Relaxed structures: Cs2PtHgBr6

Films of Cs2PtHgBr6 with (100) faces were cut to different thicknesses. Each has the bulk's composition, and bare surfaces. Indices refer to the conventional cell of the ordered crystal (I4/mmm). The in-plane lattice was held at the bulk's, and all atoms relaxed.

Cs2PtHgBr6 (I4/mmm), relaxed in PBEsol (VASP):
{"group": "I4/mmm", "cell": {"a": 7.823, "c": 10.863}, "sites": [["Br", "4e", 0, 0, 0.2327], ["Br", "8h", 0.2215, 0.2215, 0.5], ["Cs", "4d", 0, 0.5, 0.25], ["Hg", "2a", 0, 0, 0], ["Pt", "2b", 0, 0, 0.5]]}

The (100) surface of Cs2PtHgBr6 (I4/mmm), 3.9 Å film, relaxed in r2SCAN (VASP):
10
Lattice="7.9436 0 0 0 11.1753 0 0 0 16.4657" pbc="T T F"
Br 2.239 0 6.478
Br 5.704 0 6.478
Pt 3.972 0 8.233
Cs 0 2.163 8.233
Br 3.972 3.139 8.233
Hg 3.972 5.588 8.233
Br 3.972 8.036 8.233
Cs 0 9.013 8.233
Br 2.239 0 9.988
Br 5.704 0 9.988

The (100) surface of Cs2PtHgBr6 (I4/mmm), 3.9 Å film, relaxed in PBEsol (VASP):
10
Lattice="7.8228 0 0 0 10.8631 0 0 0 16.4657" pbc="T T F"
Br 2.192 0 6.49
Br 5.631 0 6.49
Pt 3.911 0 8.233
Cs 0 2.123 8.233
Br 3.911 2.984 8.233
Hg 3.911 5.432 8.233
Br 3.911 7.879 8.233
Cs 0 8.74 8.233
Br 2.192 0 9.976
Br 5.631 0 9.976

The (100) surface of Cs2PtHgBr6 (I4/mmm), 7.8 Å film, relaxed in r2SCAN (VASP):
20
Lattice="7.9436 0 0 0 11.1753 0 0 0 20.377" pbc="T T F"
Br 2.216 0 6.8
Br 5.728 0 6.8
Br 3.972 3.136 7.833
Br 3.972 8.039 7.833
Hg 3.972 5.588 7.857
Pt 3.972 0 8.502
Cs 0 2.45 8.536
Cs 0 8.726 8.536
Br 1.726 5.588 10.096
Br 6.218 5.588 10.096
Br 2.246 0 10.281
Br 5.697 0 10.281
Cs 3.972 3.138 11.841
Cs 3.972 8.037 11.841
Pt 0 5.588 11.875
Hg 0 0 12.52
Br 0 2.452 12.544
Br 0 8.724 12.544
Br 1.756 5.588 13.577
Br 6.188 5.588 13.577

The (100) surface of Cs2PtHgBr6 (I4/mmm), 7.8 Å film, relaxed in PBEsol (VASP):
20
Lattice="7.8228 0 0 0 10.8631 0 0 0 20.377" pbc="T T F"
Br 2.161 0 6.796
Br 5.661 0 6.796
Br 3.911 2.975 7.906
Hg 3.911 5.432 7.918
Br 3.911 7.888 7.906
Pt 3.911 0 8.488
Cs 0 2.39 8.548
Cs 0 8.473 8.548
Br 1.707 5.432 10.122
Br 6.116 5.432 10.122
Br 2.205 0 10.255
Br 5.618 0 10.255
Cs 3.911 3.041 11.829
Cs 3.911 7.822 11.829
Pt 0 5.432 11.889
Hg 0 0 12.459
Br 0 2.456 12.471
Br 0 8.407 12.471
Br 1.75 5.432 13.581
Br 6.073 5.432 13.581

The (100) surface of Cs2PtHgBr6 (I4/mmm), 11.7 Å film, relaxed in r2SCAN (VASP):
30
Lattice="7.9436 0 0 0 11.1753 0 0 0 24.2884" pbc="T T F"
Br 2.213 0 6.502
Br 5.731 0 6.502
Br 3.972 3.129 8.035
Br 3.972 8.047 8.035
Hg 3.972 5.588 8.137
Pt 3.972 0 8.2
Cs 0 2.439 8.303
Cs 0 8.737 8.303
Br 2.252 0 9.985
Br 5.692 0 9.985
Br 1.734 5.588 10.394
Br 6.209 5.588 10.394
Hg 0 0 12.144
Br 0 2.494 12.144
Cs 3.972 2.796 12.144
Pt 0 5.588 12.144
Cs 3.972 8.379 12.144
Br 0 8.681 12.144
Br 1.734 5.588 13.894
Br 6.209 5.588 13.894
Br 2.252 0 14.304
Br 5.692 0 14.304
Cs 0 2.439 15.985
Cs 0 8.737 15.985
Pt 3.972 0 16.088
Hg 3.972 5.588 16.151
Br 3.972 3.129 16.254
Br 3.972 8.047 16.254
Br 2.213 0 17.786
Br 5.731 0 17.786

The (100) surface of Cs2PtHgBr6 (I4/mmm), 11.7 Å film, relaxed in PBEsol (VASP):
30
Lattice="7.8228 0 0 0 10.8631 0 0 0 24.2884" pbc="T T F"
Br 2.159 0 6.57
Br 5.664 0 6.57
Br 3.911 2.97 8.092
Br 3.911 7.893 8.092
Hg 3.911 5.432 8.191
Pt 3.911 0 8.257
Cs 0 2.384 8.374
Cs 0 8.479 8.374
Br 2.207 0 10.03
Br 5.616 0 10.03
Br 1.723 5.432 10.402
Br 6.1 5.432 10.402
Hg 0 0 12.144
Br 0 2.499 12.144
Cs 3.911 2.727 12.144
Pt 0 5.432 12.144
Cs 3.911 8.136 12.144
Br 0 8.364 12.144
Br 1.723 5.432 13.886
Br 6.1 5.432 13.886
Br 2.207 0 14.258
Br 5.616 0 14.258
Cs 0 2.384 15.915
Cs 0 8.479 15.915
Pt 3.911 0 16.032
Hg 3.911 5.432 16.097
Br 3.911 2.97 16.196
Br 3.911 7.893 16.196
Br 2.159 0 17.719
Br 5.664 0 17.719

The (100) surface of Cs2PtHgBr6 (I4/mmm), 15.6 Å film, relaxed in r2SCAN (VASP):
40
Lattice="7.9436 0 0 0 11.1753 0 0 0 28.1998" pbc="T T F"
Br 2.214 0 6.551
Br 5.729 0 6.551
Br 3.972 3.13 7.927
Br 3.972 8.045 7.927
Hg 3.972 5.588 7.994
Pt 3.972 0 8.251
Cs 0 2.448 8.333
Cs 0 8.728 8.333
Br 2.245 0 10.031
Br 5.698 0 10.031
Br 1.737 5.588 10.248
Br 6.207 5.588 10.248
Pt 0 5.588 11.991
Cs 3.972 2.803 12.075
Cs 3.972 8.372 12.075
Hg 0 0 12.242
Br 0 2.487 12.215
Br 0 8.688 12.215
Br 1.735 5.588 13.737
Br 6.209 5.588 13.737
Br 2.237 0 14.463
Br 5.707 0 14.463
Br 3.972 3.101 15.985
Hg 3.972 5.588 15.958
Br 3.972 8.075 15.985
Cs 0 2.784 16.125
Cs 0 8.391 16.125
Pt 3.972 0 16.208
Br 2.235 0 17.952
Br 5.708 0 17.952
Br 1.727 5.588 18.168
Br 6.217 5.588 18.168
Cs 3.972 3.14 19.867
Pt 0 5.588 19.949
Cs 3.972 8.035 19.867
Hg 0 0 20.206
Br 0 2.458 20.273
Br 0 8.718 20.273
Br 1.757 5.588 21.649
Br 6.186 5.588 21.649

The (100) surface of Cs2PtHgBr6 (I4/mmm), 15.6 Å film, relaxed in PBEsol (VASP):
40
Lattice="7.8228 0 0 0 10.8631 0 0 0 28.1998" pbc="T T F"
Br 2.16 0 6.64
Br 5.663 0 6.64
Br 3.911 2.972 8.004
Br 3.911 7.891 8.004
Hg 3.911 5.432 8.069
Pt 3.911 0 8.329
Cs 0 2.393 8.42
Cs 0 8.47 8.42
Br 2.2 0 10.095
Br 5.623 0 10.095
Br 1.725 5.432 10.285
Br 6.098 5.432 10.285
Pt 0 5.432 12.019
Cs 3.911 2.731 12.102
Cs 3.911 8.132 12.102
Br 0 2.492 12.237
Br 0 8.371 12.237
Hg 0 0 12.274
Br 1.726 5.432 13.757
Br 6.097 5.432 13.757
Br 2.185 0 14.443
Br 5.637 0 14.443
Hg 3.911 5.432 15.926
Br 3.911 2.939 15.962
Br 3.911 7.924 15.962
Cs 0 2.701 16.098
Cs 0 8.162 16.098
Pt 3.911 0 16.181
Br 2.186 0 17.915
Br 5.637 0 17.915
Br 1.712 5.432 18.104
Br 6.111 5.432 18.104
Cs 3.911 3.039 19.78
Cs 3.911 7.824 19.78
Pt 0 5.432 19.871
Hg 0 0 20.13
Br 0 2.459 20.196
Br 0 8.404 20.196
Br 1.751 5.432 21.56
Br 6.072 5.432 21.56
